Relaxed structures from a DFT study of Ru (P63/mmc); under a constant hydrostatic pressure of 4 GPa, in tension along [2-1-10]

They can include metastable forms, forms that only their symmetry keeps from distorting, and reference structures, such as a clean host or a free molecule. Many lattices were held, and may come from another functional.

The crystal (Ru), relaxed in r2SCAN with its tensile strain held at 1% and its other strains free, under a hydrostatic pressure of 4 GPa:
{"group": "Cmcm", "cell": {"a": 2.72, "b": 4.652, "c": 4.237}, "sites": [["Ru", "4c", 0, 0.3328, 0.25]]}

The crystal (Ru), relaxed in r2SCAN with its tensile strain held at 2.5% and its other strains free, under a hydrostatic pressure of 4 GPa:
{"group": "Cmcm", "cell": {"a": 2.761, "b": 4.633, "c": 4.224}, "sites": [["Ru", "4c", 0, 0.332, 0.25]]}

The crystal (Ru), relaxed in r2SCAN with its tensile strain held at 5% and its other strains free, under a hydrostatic pressure of 4 GPa:
{"group": "Cmcm", "cell": {"a": 2.828, "b": 4.604, "c": 4.202}, "sites": [["Ru", "4c", 0, 0.331, 0.25]]}

The crystal (Ru), relaxed in r2SCAN with its tensile strain held at 7.5% and its other strains free, under a hydrostatic pressure of 4 GPa:
{"group": "Cmcm", "cell": {"a": 2.895, "b": 4.572, "c": 4.179}, "sites": [["Ru", "4c", 0, 0.1705, 0.75]]}

The crystal (Ru), relaxed in r2SCAN with its tensile strain held at 10% and its other strains free, under a hydrostatic pressure of 4 GPa:
{"group": "Cmcm", "cell": {"a": 2.963, "b": 4.539, "c": 4.154}, "sites": [["Ru", "4c", 0, 0.328, 0.25]]}

The crystal (Ru), relaxed in r2SCAN with its tensile strain held at 15% and its other strains free, under a hydrostatic pressure of 4 GPa:
{"group": "Cmcm", "cell": {"a": 3.097, "b": 4.458, "c": 4.086}, "sites": [["Ru", "4c", 0, 0.3237, 0.25]]}

The crystal (Ru), relaxed in r2SCAN with its tensile strain held at 13.75% and its other strains free, under a hydrostatic pressure of 4 GPa:
{"group": "Cmcm", "cell": {"a": 3.064, "b": 4.482, "c": 4.105}, "sites": [["Ru", "4c", 0, 0.3252, 0.25]]}

The crystal (Ru), relaxed in r2SCAN with its tensile strain held at 12.5% and its other strains free, under a hydrostatic pressure of 4 GPa:
{"group": "Cmcm", "cell": {"a": 3.03, "b": 4.502, "c": 4.122}, "sites": [["Ru", "4c", 0, 0.1738, 0.25]]}

The crystal (Ru), relaxed in PBEsol with its tensile strain held at 1% and its other strains free, under a hydrostatic pressure of 4 GPa:
{"group": "Cmcm", "cell": {"a": 2.708, "b": 4.632, "c": 4.224}, "sites": [["Ru", "4c", 0, 0.1672, 0.75]]}

The crystal (Ru), relaxed in PBEsol with its tensile strain held at 2.5% and its other strains free, under a hydrostatic pressure of 4 GPa:
{"group": "Cmcm", "cell": {"a": 2.748, "b": 4.613, "c": 4.211}, "sites": [["Ru", "4c", 0, 0.168, 0.75]]}

The crystal (Ru), relaxed in PBEsol with its tensile strain held at 5% and its other strains free, under a hydrostatic pressure of 4 GPa:
{"group": "Cmcm", "cell": {"a": 2.815, "b": 4.584, "c": 4.189}, "sites": [["Ru", "4c", 0, 0.1691, 0.25]]}

The crystal (Ru), relaxed in PBEsol with its tensile strain held at 7.5% and its other strains free, under a hydrostatic pressure of 4 GPa:
{"group": "Cmcm", "cell": {"a": 2.882, "b": 4.551, "c": 4.166}, "sites": [["Ru", "4c", 0, 0.1706, 0.75]]}

The crystal (Ru), relaxed in PBEsol with its tensile strain held at 10% and its other strains free, under a hydrostatic pressure of 4 GPa:
{"group": "Cmcm", "cell": {"a": 2.949, "b": 4.517, "c": 4.142}, "sites": [["Ru", "4c", 0, 0.1722, 0.75]]}

The crystal (Ru), relaxed in PBEsol with its tensile strain held at 15% and its other strains free, under a hydrostatic pressure of 4 GPa:
{"group": "Cmcm", "cell": {"a": 3.084, "b": 4.436, "c": 4.075}, "sites": [["Ru", "4c", 0, 0.1766, 0.75]]}

The crystal (Ru), relaxed in PBEsol with its tensile strain held at 13.75% and its other strains free, under a hydrostatic pressure of 4 GPa:
{"group": "Cmcm", "cell": {"a": 3.05, "b": 4.46, "c": 4.094}, "sites": [["Ru", "4c", 0, 0.1751, 0.75]]}

The crystal (Ru), relaxed in PBEsol with its tensile strain held at 12.5% and its other strains free, under a hydrostatic pressure of 4 GPa:
{"group": "Cmcm", "cell": {"a": 3.017, "b": 4.48, "c": 4.11}, "sites": [["Ru", "4c", 0, 0.174, 0.75]]}

The crystal (Ru), relaxed in RPBE with its tensile strain held at 1% and its other strains free, under a hydrostatic pressure of 4 GPa:
{"group": "Cmcm", "cell": {"a": 2.75, "b": 4.703, "c": 4.285}, "sites": [["Ru", "4c", 0, 0.1672, 0.25]]}

The crystal (Ru), relaxed in RPBE with its tensile strain held at 2.5% and its other strains free, under a hydrostatic pressure of 4 GPa:
{"group": "Cmcm", "cell": {"a": 2.791, "b": 4.684, "c": 4.272}, "sites": [["Ru", "4c", 0, 0.1679, 0.75]]}

The crystal (Ru), relaxed in RPBE with its tensile strain held at 5% and its other strains free, under a hydrostatic pressure of 4 GPa:
{"group": "Cmcm", "cell": {"a": 2.859, "b": 4.655, "c": 4.251}, "sites": [["Ru", "4c", 0, 0.169, 0.75]]}

The crystal (Ru), relaxed in RPBE with its tensile strain held at 7.5% and its other strains free, under a hydrostatic pressure of 4 GPa:
{"group": "Cmcm", "cell": {"a": 2.927, "b": 4.623, "c": 4.228}, "sites": [["Ru", "4c", 0, 0.1703, 0.25]]}

The crystal (Ru), relaxed in RPBE with its tensile strain held at 10% and its other strains free, under a hydrostatic pressure of 4 GPa:
{"group": "Cmcm", "cell": {"a": 2.995, "b": 4.59, "c": 4.203}, "sites": [["Ru", "4c", 0, 0.1718, 0.75]]}

The crystal (Ru), relaxed in RPBE with its tensile strain held at 15% and its other strains free, under a hydrostatic pressure of 4 GPa:
{"group": "Cmcm", "cell": {"a": 3.131, "b": 4.507, "c": 4.135}, "sites": [["Ru", "4c", 0, 0.1762, 0.75]]}

The crystal (Ru), relaxed in RPBE with its tensile strain held at 13.75% and its other strains free, under a hydrostatic pressure of 4 GPa:
{"group": "Cmcm", "cell": {"a": 3.097, "b": 4.532, "c": 4.154}, "sites": [["Ru", "4c", 0, 0.1747, 0.75]]}

The crystal (Ru), relaxed in RPBE with its tensile strain held at 12.5% and its other strains free, under a hydrostatic pressure of 4 GPa:
{"group": "Cmcm", "cell": {"a": 3.063, "b": 4.552, "c": 4.171}, "sites": [["Ru", "4c", 0, 0.1736, 0.75]]}
